Relaxed structures from a DFT study of an O vacancy holding one H in amorphous Ga-Zn oxide (Ga:Zn = 1:1)

They can include metastable forms and reference structures, such as a clean host or a free molecule. Learned potentials proposed many of the starting structures, and made any amorphous part.

A periodic cell (Ga36HO89Zn36, charge -1), relaxed in HSE06:
162
Lattice="12.6926 0 0 0 12.6926 0 0 0 12.6926" pbc="T T T"
O 4.287 9.392 0.038
Zn 10.664 2.747 0.083
O 10.959 7.848 0.058
O 5.591 3.003 0.282
O 7.606 12.687 0.295
O 11.58 4.782 0.404
Ga 7.347 6.746 0.426
O 1.928 3.472 0.46
O 4.34 12.595 0.452
O 8.685 2.939 0.661
Ga 2.523 9.263 0.72
Ga 1.166 1.85 0.796
Zn 7.281 10.711 0.759
O 8.88 5.883 0.949
O 9.273 10.441 1.095
O 12.127 2.268 1.335
Ga 8.193 1.312 1.392
O 2.251 10.997 1.409
O 11.94 11.755 1.443
Ga 5.109 8.755 1.523
O 4.023 5.31 1.609
O 6.038 7.202 1.627
O 0.586 8.942 1.588
Ga 3.363 12.408 1.97
Ga 10.174 11.658 2.098
O 2.12 1.089 2.209
Ga 5.76 2.978 2.171
Zn 2.835 3.963 2.163
Zn 12.131 4.231 2.247
O 3.372 8.337 2.172
O 6.059 10.146 2.223
Ga 0.605 10.729 2.169
O 9.671 0.703 2.292
Zn 8.704 4.463 2.339
O 6.697 4.521 2.408
O 6.782 1.53 2.566
Ga 5.383 5.817 2.694
Ga 12.505 7.898 2.884
Zn 11.093 1.838 2.997
O 10.423 3.656 3.125
O 1.234 3.857 3.233
O 12.398 6.029 3.2
O 10.761 8.164 3.247
O 4.317 3.035 3.33
O 4.268 12.197 3.62
Zn 6.187 0.146 3.778
Ga 2.711 8.005 3.841
Zn 1.593 1.983 3.886
O 7.857 8.601 3.909
O 0.802 11.021 3.928
O 10.43 11.312 3.921
O 7.745 11.592 3.864
Zn 10.457 6.456 4.034
Ga 6.765 10.011 3.956
O 8.797 5.487 4.074
Zn 9.643 9.244 4.242
Ga 1.137 5.399 4.309
O 2.786 6.233 4.322
O 5.532 6.556 4.314
O 0.916 8.123 4.302
O 12.448 1.372 4.35
Zn 7.429 6.819 4.585
Zn 12.121 12.093 4.581
O 3.125 9.388 4.949
Zn 9.948 4.129 5.003
Ga 3.898 11.032 5.071
H 6.968 0.774 5.196
Ga 4.434 2.769 5.214
Ga 9.034 11.741 5.181
Zn 1.197 9.775 5.388
O 5.685 10.568 5.403
O 2.669 2.122 5.523
Zn 4.242 6.279 5.708
O 0.677 4.687 5.889
O 9.288 10.059 5.94
O 10.582 5.942 5.984
O 10.668 2.763 6.078
Ga 12.121 1.69 6.21
O 4.13 4.383 6.228
Ga 6.326 1.665 6.414
O 7.726 7.015 6.469
O 2.787 11.636 6.455
O 12.085 12.522 6.45
O 8.96 0.148 6.582
Zn 1.95 3.636 6.828
O 0.036 9.636 6.91
Zn 2.302 0.819 6.957
Zn 12.105 5.503 7.063
O 7.693 2.735 7.155
Ga 9.267 6.439 7.178
O 4.615 7.426 7.223
Zn 9.455 1.919 7.278
Zn 6.053 10.816 7.31
O 0.728 2.109 7.449
O 6.158 0.199 7.703
Ga 9.375 9.678 7.705
Ga 12.268 11.268 7.743
Zn 6.433 7.098 7.804
Ga 4.518 4.245 8.035
O 0.601 6.669 8.095
O 9.815 7.945 8.167
Ga 0.583 8.445 8.22
Zn 8.144 12.339 8.247
O 8.796 5.068 8.333
O 4.596 10.246 8.408
O 7.736 10.385 8.359
Ga 2.918 11.164 8.396
Ga 3.962 8.487 8.547
O 10.627 10.841 8.485
O 3.312 0.387 8.616
O 5.455 2.741 8.568
Ga 7.251 3.852 8.601
O 2.804 4.055 8.552
O 5.945 5.255 8.635
O 2.259 9.207 8.61
O 10.78 1.504 8.698
O 11.462 4.609 8.754
O 0.996 11.517 8.913
Ga 5.01 1.012 9.01
Zn 12.261 2.79 9.059
O 7.124 7.713 9.603
Zn 0.226 5.567 9.655
Ga 9.814 4.445 9.814
Zn 9.079 7.495 9.947
O 12.593 8.9 9.887
O 8.488 0.326 10.017
O 4.189 7.562 10.104
O 8.029 3.518 10.229
Zn 7.311 9.535 10.239
Zn 11.045 10.135 10.226
Ga 10.031 1.317 10.352
Ga 2.631 3.616 10.362
O 0.784 3.671 10.397
Zn 5.752 6.451 10.351
Ga 1.262 10.219 10.494
Zn 2.298 0.397 10.62
O 2.886 11.219 10.598
O 5.635 0.593 10.67
O 3.323 2.012 10.827
O 9.409 9.346 10.804
O 10.538 3.06 10.861
O 9.876 5.999 10.854
Zn 2.665 6.899 11.001
O 3.501 5.055 11.116
Ga 7.202 12.542 11.222
O 0.821 6.322 11.341
O 12.399 10.869 11.426
O 6.566 10.799 11.468
Zn 12.651 8.039 11.803
O 1.769 8.82 11.793
Zn 4.507 11.082 11.794
O 10.631 0.633 11.949
Zn 7.384 3.723 12.036
O 6.456 5.575 11.963
O 0.974 0.674 12.09
Zn 4.657 1.52 12.154
Zn 0.628 4.556 12.213
Ga 12.126 12.398 12.343
Zn 4.657 4.764 12.579
Ga 10.387 6.07 12.621
O 7.783 8.433 12.647
Ga 9.513 9.015 12.642

A periodic cell (Ga36HO89Zn36, charge +1), relaxed in r2SCAN:
162
Lattice="12.6926 0 0 0 12.6926 0 0 0 12.6926" pbc="T T T"
Zn 10.725 2.829 0.043
O 4.307 9.405 0.027
O 11.035 7.833 0.126
O 7.838 8.504 0.061
O 5.69 3.001 0.244
O 7.495 12.606 0.334
O 11.625 4.776 0.392
Ga 7.359 6.792 0.429
O 1.989 3.442 0.453
O 8.739 2.957 0.564
Ga 2.53 9.328 0.714
Zn 7.331 10.472 0.654
Ga 1.13 1.865 0.809
O 8.883 5.88 0.921
O 9.326 10.476 1.04
O 4.631 0.382 1.218
Ga 8.349 1.282 1.152
O 12.099 2.294 1.33
O 2.209 11.096 1.319
O 11.941 11.818 1.471
O 4.111 5.21 1.618
O 6.033 7.243 1.619
Ga 5.107 8.814 1.559
O 0.629 8.972 1.589
Ga 5.728 3.001 2.11
Ga 10.178 11.68 2.09
Ga 3.173 12.475 2.138
Zn 2.833 3.96 2.191
O 3.386 8.444 2.216
O 6.068 10.251 2.246
Ga 0.594 10.756 2.159
O 9.655 0.728 2.282
O 1.899 1.087 2.309
Zn 12.12 4.247 2.26
Zn 8.718 4.509 2.358
O 6.931 1.546 2.549
O 6.726 4.491 2.474
Zn 5.878 12.354 2.631
Ga 5.428 5.838 2.705
Ga 12.522 7.918 2.859
Zn 11.095 1.85 2.999
O 10.389 3.66 3.122
O 1.23 3.893 3.236
O 12.357 6.041 3.166
O 4.345 2.924 3.315
O 10.794 8.269 3.274
H 7.352 1.613 3.418
O 4.112 12.024 3.677
Ga 2.756 7.984 3.88
O 7.87 8.717 3.877
O 0.715 10.948 3.946
O 10.312 11.397 3.932
O 7.482 11.799 3.897
Zn 1.539 2.061 3.975
Zn 10.468 6.54 4.012
O 8.816 5.576 4.059
Ga 6.743 10.091 4.089
Ga 1.132 5.469 4.304
O 2.853 6.184 4.28
O 5.553 6.671 4.286
O 0.933 7.997 4.311
Zn 9.665 9.354 4.256
O 12.409 1.385 4.378
Zn 7.458 6.926 4.547
Zn 12.077 12.09 4.582
Zn 9.986 4.191 4.995
O 3.052 9.317 5.084
Ga 8.867 11.878 5.135
Ga 4.515 2.654 5.166
Ga 3.864 10.955 5.162
Zn 1.107 9.673 5.393
O 2.728 2.107 5.558
O 5.627 10.43 5.555
Zn 4.303 6.22 5.671
O 0.712 4.675 5.871
O 9.154 10.198 5.916
O 10.641 5.972 5.952
O 10.625 2.801 6.104
O 4.351 4.314 6.149
Ga 12.061 1.693 6.233
O 7.736 7.033 6.446
O 11.927 12.524 6.445
O 8.585 0.338 6.493
O 2.796 11.618 6.549
Ga 6.228 1.746 6.794
Zn 1.935 3.593 6.835
O 12.615 9.627 6.901
Zn 2.295 0.798 6.983
Zn 12.137 5.477 7.052
Ga 9.33 6.536 7.106
Zn 9.429 1.94 7.314
O 7.7 2.83 7.278
O 4.633 7.31 7.26
O 0.717 2.067 7.447
Zn 5.989 10.814 7.428
Ga 9.35 9.742 7.658
Ga 12.2 11.281 7.736
Zn 6.474 7.105 7.809
O 6.08 0.143 7.867
Ga 4.556 4.227 7.981
O 0.609 6.663 8.088
O 9.852 8.026 8.114
Ga 0.539 8.443 8.2
Zn 8.092 12.374 8.267
O 5.298 2.565 8.353
O 8.914 5.239 8.379
O 2.258 9.174 8.427
O 7.728 10.403 8.372
Ga 2.819 11.105 8.436
O 2.834 4.072 8.514
Ga 3.93 8.426 8.495
O 10.552 10.907 8.499
Ga 7.439 4.071 8.617
O 3.17 0.34 8.718
O 10.751 1.448 8.69
O 11.55 4.553 8.728
O 5.957 5.21 8.689
O 4.612 10.21 8.687
O 0.902 11.468 8.941
Zn 12.282 2.721 9.1
Ga 4.84 0.987 9.19
Zn 0.326 5.521 9.628
O 7.175 7.653 9.598
Ga 9.96 4.46 9.819
Zn 9.149 7.417 9.874
O 12.586 8.89 9.895
O 8.435 0.319 10.058
O 8.155 3.585 10.229
O 4.222 7.721 10.186
Zn 7.473 9.489 10.161
Zn 11.019 10.134 10.194
Ga 2.706 3.599 10.341
Ga 10.001 1.3 10.359
O 0.86 3.631 10.397
Zn 5.73 6.476 10.361
Zn 2.28 0.376 10.635
Ga 1.154 10.239 10.56
O 2.83 11.128 10.578
O 5.56 0.518 10.794
O 3.441 1.98 10.818
O 10.668 3.024 10.816
O 10.023 6.016 10.847
O 9.446 9.255 10.806
O 3.598 5.072 11.047
Zn 2.702 6.915 11.015
Zn 4.58 10.254 10.995
Ga 7.138 12.442 11.226
O 0.89 6.29 11.33
O 6.565 10.663 11.369
O 12.307 10.868 11.473
Zn 12.674 7.977 11.788
O 1.765 8.823 11.799
O 10.543 0.634 12.001
Zn 7.432 3.791 12.005
O 6.481 5.616 11.96
O 0.961 0.684 12.078
Zn 0.683 4.533 12.211
Zn 4.662 1.43 12.293
Ga 12.081 12.431 12.359
Zn 4.693 4.744 12.551
Ga 10.428 6.071 12.639
Ga 9.615 9.007 12.654

A periodic cell (Ga36HO89Zn36, charge +1), relaxed in HSE06:
162
Lattice="12.6926 0 0 0 12.6926 0 0 0 12.6926" pbc="T T T"
Zn 10.717 2.828 0.041
O 4.309 9.417 0.032
O 11.025 7.832 0.118
O 7.839 8.503 0.062
O 5.689 3.002 0.256
O 7.502 12.611 0.326
O 11.619 4.78 0.391
Ga 7.356 6.796 0.43
O 1.969 3.44 0.466
O 8.732 2.945 0.556
Ga 2.534 9.335 0.713
Zn 7.334 10.479 0.651
Ga 1.12 1.864 0.817
O 8.879 5.884 0.912
O 9.328 10.471 1.041
O 4.616 0.364 1.21
Ga 8.339 1.284 1.158
O 12.093 2.298 1.331
O 2.201 11.088 1.337
O 11.936 11.804 1.457
O 4.121 5.199 1.627
O 6.028 7.247 1.615
Ga 5.104 8.817 1.557
O 0.622 8.963 1.591
Ga 5.735 3.015 2.117
Ga 10.178 11.686 2.076
Ga 3.163 12.474 2.139
Zn 2.833 3.953 2.189
O 3.385 8.441 2.206
O 6.066 10.247 2.246
Ga 0.582 10.743 2.154
O 9.655 0.729 2.268
O 1.902 1.092 2.309
Zn 12.12 4.253 2.259
Zn 8.723 4.537 2.372
O 6.925 1.549 2.549
O 6.73 4.498 2.482
Zn 5.854 12.356 2.637
Ga 5.433 5.841 2.702
Ga 12.521 7.914 2.862
Zn 11.088 1.858 2.998
O 10.39 3.668 3.125
O 1.233 3.898 3.244
O 12.367 6.042 3.17
O 4.357 2.92 3.318
O 10.808 8.268 3.303
H 7.335 1.598 3.419
O 4.098 12.023 3.678
Ga 2.757 7.986 3.868
O 7.859 8.73 3.89
O 0.673 10.927 3.938
O 10.288 11.408 3.919
O 7.462 11.805 3.912
Zn 1.53 2.061 3.978
Zn 10.489 6.542 4.039
O 8.829 5.589 4.069
Ga 6.73 10.098 4.088
Zn 9.651 9.374 4.231
Ga 1.142 5.474 4.303
O 2.857 6.194 4.279
O 5.558 6.661 4.284
O 0.941 7.985 4.301
O 12.402 1.375 4.379
Zn 7.458 6.932 4.555
Zn 12.056 12.086 4.581
Zn 9.987 4.188 4.999
O 3.045 9.326 5.057
Ga 8.853 11.877 5.135
Ga 4.513 2.656 5.166
Ga 3.859 10.955 5.162
Zn 1.098 9.658 5.376
O 2.732 2.105 5.56
O 5.617 10.429 5.551
Zn 4.308 6.218 5.671
O 0.735 4.702 5.878
O 9.167 10.208 5.912
O 10.641 5.961 5.967
O 10.63 2.783 6.089
Ga 12.063 1.678 6.233
O 4.362 4.311 6.153
O 11.945 12.513 6.447
O 8.584 0.336 6.492
O 7.741 7.023 6.451
O 2.812 11.617 6.556
Ga 6.231 1.75 6.799
Zn 1.937 3.589 6.833
O 12.634 9.616 6.905
Zn 2.303 0.795 6.987
Zn 12.151 5.488 7.057
Ga 9.33 6.533 7.111
Zn 9.428 1.941 7.298
O 7.697 2.834 7.28
O 4.637 7.325 7.259
O 0.714 2.068 7.438
Zn 5.981 10.816 7.427
Ga 9.356 9.744 7.647
Ga 12.212 11.266 7.73
Zn 6.474 7.101 7.806
O 6.08 0.144 7.863
Ga 4.562 4.213 7.98
O 0.612 6.669 8.102
O 9.843 8.028 8.106
Ga 0.555 8.445 8.209
Zn 8.086 12.372 8.267
O 5.304 2.558 8.36
O 8.915 5.239 8.379
O 2.268 9.172 8.438
O 7.734 10.404 8.358
Ga 2.824 11.102 8.439
O 2.848 4.055 8.515
Ga 3.935 8.425 8.505
O 10.567 10.891 8.489
Ga 7.443 4.074 8.615
O 3.18 0.336 8.72
O 10.743 1.457 8.688
O 11.544 4.56 8.733
O 5.958 5.201 8.685
O 4.611 10.207 8.69
O 0.911 11.456 8.934
Zn 12.274 2.73 9.091
Ga 4.847 0.979 9.186
Zn 0.32 5.523 9.634
O 7.176 7.658 9.594
Ga 9.955 4.462 9.822
Zn 9.151 7.42 9.87
O 12.597 8.891 9.898
O 8.433 0.328 10.056
O 8.151 3.598 10.226
O 4.218 7.693 10.178
Zn 7.485 9.498 10.15
Zn 11.026 10.126 10.188
Ga 2.704 3.589 10.338
Ga 10.003 1.301 10.354
O 0.863 3.634 10.393
Zn 5.744 6.477 10.356
Zn 2.283 0.376 10.644
Ga 1.159 10.237 10.558
O 2.828 11.132 10.58
O 5.563 0.52 10.79
O 3.432 1.976 10.829
O 10.654 3.024 10.813
O 10.012 6.014 10.85
O 9.45 9.256 10.808
Zn 2.706 6.893 11.02
Zn 4.584 10.289 11.012
O 3.582 5.053 11.063
Ga 7.142 12.452 11.224
O 0.886 6.294 11.335
O 6.574 10.673 11.358
O 12.314 10.874 11.459
Zn 12.684 7.983 11.799
O 1.768 8.835 11.806
O 10.557 0.629 11.981
Zn 7.434 3.795 12.005
O 6.478 5.622 11.965
O 0.96 0.682 12.092
Zn 0.68 4.534 12.207
Zn 4.673 1.434 12.295
Ga 12.085 12.427 12.35
Zn 4.697 4.744 12.555
Ga 10.425 6.072 12.636
Ga 9.61 9.006 12.652

A periodic cell (Ga36HO89Zn36, charge +1), relaxed in r2SCAN:
162
Lattice="12.6926 0 0 0 12.6926 0 0 0 12.6926" pbc="T T T"
O 7.814 8.48 0.024
Zn 10.67 2.692 0.122
O 11.011 7.845 0.111
O 4.276 9.415 0.067
O 5.669 2.966 0.22
O 1.855 3.434 0.221
O 11.567 4.749 0.418
Ga 7.378 6.769 0.409
O 7.602 12.634 0.357
O 4.366 12.566 0.497
O 8.706 2.931 0.677
Ga 2.506 9.205 0.718
Zn 7.322 10.59 0.744
Ga 1.154 1.822 0.771
O 8.89 5.878 0.947
O 9.312 10.434 1.111
Ga 8.207 1.296 1.397
O 12.151 2.266 1.368
O 2.182 10.961 1.367
O 5.979 7.188 1.527
O 11.95 11.76 1.462
Ga 5.109 8.793 1.551
O 0.633 8.856 1.603
O 4.191 4.986 1.68
Zn 2.491 4.3 1.763
Ga 3.269 12.361 1.925
Ga 5.84 3.02 2.081
Ga 10.178 11.681 2.096
O 2.157 1.138 2.182
O 3.392 8.259 2.171
Ga 0.555 10.647 2.154
O 9.687 0.729 2.308
Zn 12.102 4.214 2.26
Zn 8.763 4.458 2.344
O 6.08 10.17 2.279
O 6.762 4.539 2.428
O 6.76 1.521 2.569
Ga 5.466 5.855 2.692
Ga 12.562 7.843 2.918
Zn 11.137 1.806 3.039
O 10.424 3.613 3.146
O 1.317 3.893 3.175
O 12.377 5.974 3.184
Zn 6.014 12.607 3.279
O 10.854 8.226 3.355
O 4.521 2.948 3.489
H 4.014 3.774 3.459
O 4.167 12.109 3.578
Zn 1.693 2.034 3.877
Ga 2.825 7.893 3.873
O 7.953 8.652 3.916
O 0.684 10.822 3.937
O 10.359 11.383 3.947
O 7.603 11.71 3.933
Zn 10.452 6.5 4.032
Ga 6.797 10.008 4.036
O 8.821 5.509 4.065
O 12.561 1.339 4.327
Ga 1.17 5.447 4.316
O 2.933 6.082 4.277
O 5.578 6.686 4.272
Zn 9.729 9.348 4.301
O 1.009 7.858 4.359
Zn 7.495 6.873 4.578
Zn 12.136 12.044 4.583
Zn 9.971 4.136 5.007
O 3.104 9.317 4.966
Ga 3.887 10.963 5.086
Ga 8.955 11.862 5.19
Ga 4.643 2.546 5.38
Zn 1.173 9.611 5.391
O 2.811 2.089 5.537
O 5.661 10.497 5.45
Zn 4.373 6.186 5.696
O 0.738 4.593 5.846
O 10.624 5.923 5.962
O 9.219 10.186 5.964
O 10.681 2.724 6.051
Ga 12.154 1.672 6.155
O 4.46 4.271 6.176
O 2.753 11.588 6.432
O 11.931 12.514 6.428
O 8.579 0.331 6.527
O 7.745 6.987 6.475
Ga 6.417 1.666 6.839
Zn 1.995 3.571 6.84
Zn 2.315 0.754 6.932
O 12.666 9.615 6.884
Zn 12.146 5.422 7.003
Ga 9.343 6.509 7.146
O 4.647 7.296 7.246
Zn 9.529 1.895 7.328
O 7.814 2.823 7.29
O 0.779 2.036 7.398
Zn 6.058 10.779 7.352
Ga 9.374 9.718 7.712
Ga 12.244 11.269 7.725
Zn 6.477 7.111 7.834
O 6.156 0.096 7.872
Ga 4.622 4.201 8.02
O 0.62 6.644 7.994
O 9.877 8 8.14
Ga 0.542 8.419 8.19
Zn 8.148 12.315 8.321
O 5.402 2.543 8.357
O 8.928 5.227 8.421
O 4.575 10.177 8.389
O 7.738 10.368 8.404
Ga 2.884 11.078 8.371
O 2.89 4.067 8.507
Ga 3.948 8.416 8.515
O 10.599 10.899 8.505
O 3.242 0.296 8.625
Ga 7.478 4.038 8.64
O 2.242 9.146 8.554
O 10.82 1.436 8.718
O 11.541 4.526 8.698
O 6.01 5.19 8.713
O 0.97 11.467 8.906
Zn 12.319 2.696 9.015
Ga 4.886 0.952 9.148
Zn 0.329 5.531 9.538
O 7.172 7.68 9.619
Ga 9.985 4.452 9.849
Zn 9.142 7.459 9.914
O 12.58 8.862 9.873
O 8.512 0.331 10.068
O 4.193 7.536 10.104
O 8.191 3.535 10.246
Zn 11.05 10.125 10.214
O 0.855 3.603 10.272
Ga 2.696 3.588 10.341
Zn 7.344 9.504 10.259
Ga 10.069 1.311 10.385
Zn 5.76 6.465 10.369
Ga 1.256 10.172 10.512
Zn 2.269 0.356 10.573
O 2.874 11.171 10.613
O 5.632 0.507 10.745
O 3.442 1.954 10.706
O 9.433 9.305 10.808
O 10.683 3.04 10.89
O 10.018 6.024 10.855
Zn 2.66 6.871 10.984
O 3.545 5.028 11.128
O 0.821 6.248 11.267
Ga 7.234 12.497 11.269
O 6.588 10.75 11.492
O 12.396 10.814 11.453
Zn 12.638 7.955 11.742
O 1.769 8.737 11.78
Zn 4.521 11.07 11.774
O 6.524 5.562 11.943
O 10.631 0.62 12.002
Zn 7.497 3.744 12.021
Zn 0.433 4.443 12.02
O 0.985 0.648 12.058
Zn 4.664 1.474 12.186
Ga 12.134 12.362 12.343
Zn 4.767 4.724 12.518
Ga 10.416 6.08 12.649
Ga 9.576 9.017 12.65

A periodic cell (Ga36HO89Zn36, charge +1), relaxed in HSE06:
162
Lattice="12.6926 0 0 0 12.6926 0 0 0 12.6926" pbc="T T T"
O 7.818 8.472 0.026
Zn 10.667 2.687 0.116
O 11.003 7.843 0.103
O 4.27 9.409 0.074
O 5.669 2.964 0.229
O 1.838 3.434 0.238
O 11.567 4.757 0.414
Ga 7.376 6.767 0.408
O 7.602 12.637 0.352
O 4.347 12.568 0.485
O 8.703 2.922 0.672
Ga 2.503 9.21 0.725
Zn 7.321 10.593 0.743
Ga 1.148 1.822 0.78
O 8.887 5.878 0.935
O 9.312 10.432 1.109
Ga 8.208 1.294 1.394
O 12.147 2.268 1.368
O 2.188 10.956 1.395
O 5.974 7.18 1.523
Ga 5.102 8.78 1.55
O 11.946 11.748 1.451
O 0.627 8.86 1.61
O 4.198 4.97 1.698
Zn 2.491 4.297 1.767
Ga 3.272 12.365 1.926
Ga 5.853 3.021 2.082
Ga 10.179 11.682 2.086
O 2.16 1.14 2.182
O 3.386 8.25 2.165
Ga 0.553 10.647 2.155
O 9.688 0.725 2.295
Zn 12.099 4.222 2.255
Zn 8.767 4.472 2.346
O 6.08 10.145 2.274
O 6.767 4.537 2.428
O 6.771 1.526 2.569
Ga 5.474 5.849 2.69
Ga 12.558 7.846 2.92
Zn 11.131 1.814 3.034
O 10.427 3.621 3.147
O 1.319 3.896 3.181
O 12.392 5.979 3.186
Zn 6.018 12.645 3.332
H 4.038 3.771 3.442
O 10.859 8.221 3.372
O 4.539 2.947 3.491
O 4.171 12.116 3.578
Zn 1.683 2.032 3.878
Ga 2.813 7.901 3.864
O 7.939 8.66 3.935
O 0.653 10.819 3.934
O 10.338 11.391 3.937
Zn 10.47 6.495 4.048
Ga 6.78 10.009 4.031
O 7.585 11.707 3.954
O 8.831 5.515 4.066
O 12.553 1.333 4.329
Ga 1.177 5.446 4.315
O 2.926 6.1 4.28
O 5.584 6.664 4.27
Zn 9.714 9.357 4.278
O 1.006 7.865 4.351
Zn 7.497 6.871 4.584
Zn 12.114 12.044 4.582
O 3.096 9.33 4.94
Zn 9.968 4.131 5.008
Ga 3.881 10.966 5.082
Ga 8.946 11.853 5.195
Ga 4.637 2.556 5.38
Zn 1.161 9.607 5.376
O 5.648 10.494 5.444
O 2.816 2.086 5.54
Zn 4.372 6.187 5.693
O 0.755 4.617 5.854
O 10.685 2.709 6.038
O 10.622 5.913 5.972
O 9.241 10.188 5.963
Ga 12.155 1.661 6.156
O 4.459 4.271 6.181
O 2.769 11.591 6.437
O 11.949 12.508 6.433
O 8.581 0.325 6.526
O 7.75 6.971 6.479
Ga 6.418 1.67 6.842
Zn 1.998 3.57 6.84
Zn 2.322 0.753 6.94
O 12.679 9.608 6.889
Zn 12.155 5.437 7.007
Ga 9.345 6.505 7.149
O 4.65 7.303 7.245
Zn 9.528 1.894 7.312
O 7.809 2.824 7.293
Zn 6.047 10.779 7.349
O 0.777 2.039 7.39
Ga 9.379 9.718 7.705
Ga 12.252 11.257 7.722
Zn 6.479 7.104 7.83
O 6.158 0.096 7.862
Ga 4.627 4.19 8.018
O 0.618 6.654 8.006
O 9.866 8 8.134
Ga 0.555 8.424 8.197
O 5.394 2.532 8.348
Zn 8.142 12.312 8.322
O 8.933 5.224 8.419
O 4.573 10.172 8.393
O 7.743 10.367 8.39
Ga 2.885 11.075 8.373
O 2.902 4.062 8.51
Ga 3.95 8.413 8.517
O 10.61 10.886 8.497
O 3.252 0.288 8.631
Ga 7.486 4.043 8.637
O 2.251 9.143 8.553
O 10.812 1.446 8.717
O 11.538 4.533 8.702
O 6.011 5.178 8.71
O 0.976 11.456 8.899
Zn 12.313 2.706 9.009
Ga 4.894 0.942 9.138
Zn 0.326 5.534 9.541
O 7.169 7.682 9.616
Ga 9.983 4.454 9.851
Zn 9.141 7.461 9.91
O 12.59 8.868 9.875
O 8.512 0.33 10.07
O 4.19 7.524 10.096
O 8.189 3.545 10.243
Zn 7.355 9.512 10.25
Zn 11.051 10.122 10.209
O 0.858 3.611 10.27
Ga 2.695 3.59 10.338
Ga 10.067 1.313 10.379
Zn 5.767 6.467 10.364
Ga 1.254 10.177 10.514
Zn 2.278 0.356 10.592
O 2.869 11.17 10.615
O 5.647 0.53 10.735
O 3.432 1.959 10.714
O 9.435 9.303 10.812
O 10.671 3.039 10.886
O 10.01 6.022 10.855
Zn 2.664 6.868 10.995
O 3.531 5.02 11.15
O 0.82 6.255 11.267
Ga 7.233 12.501 11.269
O 12.396 10.825 11.441
O 6.588 10.757 11.484
Zn 12.643 7.96 11.744
O 1.767 8.748 11.791
Zn 4.515 11.061 11.783
O 6.516 5.566 11.947
O 10.641 0.621 11.986
Zn 7.497 3.745 12.02
Zn 0.441 4.452 12.02
O 0.983 0.646 12.074
Zn 4.67 1.476 12.177
Ga 12.135 12.362 12.339
Zn 4.769 4.721 12.528
Ga 10.414 6.08 12.644
Ga 9.572 9.014 12.651
